Trigonal K3NbSeTe3 from first principles

The starting structure is a guess, made by putting other elements into another crystal's structure, and relaxing or resizing it with learned potentials.

Method
We optimised the atoms and lattice with plane-wave r2SCAN in our DFT code, keeping the symmetry. We then ran the hybrid HSE06 (VASP) on the result. For comparison we relaxed it with PBEsol (our DFT code).

Computing times, on virtual CPUs of a shared AMD EPYC server
Method | k-points | One run
r2SCAN (our DFT code) | 4×4×4 | 78 s on 1 CPU
PBEsol (our DFT code) | 4×4×4 | 37 s on 1 CPU
MGGAC (VASP) | 4×4×4 | not given
mBJ (VASP) | 4×4×4 | not given
PBEsol0 (VASP) | 3×3×3 | not given
HSE06 (VASP) | 3×3×3 | not given
One run is the wall time to compute the 8-atom cell from scratch, at fixed geometry with those k-points, plus any analysis of its bands, orbitals and charges, which differs between methods.

Spin-orbit coupling is left out of the properties listed below, though the crystal holds Te.

Structure
data_K3NbSeTe3
_symmetry_space_group_name_H-M 'R3m'
_symmetry_Int_Tables_number 160
_cell_length_a 12.206
_cell_length_b 12.206
_cell_length_c 7.078
_cell_angle_alpha 90
_cell_angle_beta 90
_cell_angle_gamma 120
loop_
_atom_site_label
_atom_site_fract_x
_atom_site_fract_y
_atom_site_fract_z
K1 0.5129 0.0258 0.3318
Se1 0 0 0.0368
Nb1 0 0 0.372
Te1 0.2145 0.429 0.1561

Properties
Property | r2SCAN | HSE06 | PBEsol
Band gap (eV) | 1.32 | 1.72 | 1.00
Formation energy (eV/atom) | −1.062 | n/a | −0.810
Volume per atom (Å³) | 38.05 | n/a | 36.15
Mean static permittivity | 9.0 | n/a | n/a
Harmonic-mean electron mass (m_e) | 1.003 | n/a | 0.915
Harmonic-mean hole mass (m_e) | 0.71 | n/a | 0.63

In r2SCAN the gap is direct; the valence edge is mainly Te p; the conduction edge is mainly Nb d. The hybrid PBEsol0 in the program VASP disagrees on the band gap, giving 2.39 eV. mBJ in the program VASP disagrees on the harmonic-mean electron mass, giving 1.299 m_e.

Stability
At 0 K, r2SCAN finds no imaginary vibration at the zone centre, though PBEsol finds almost no stiffness against one strain.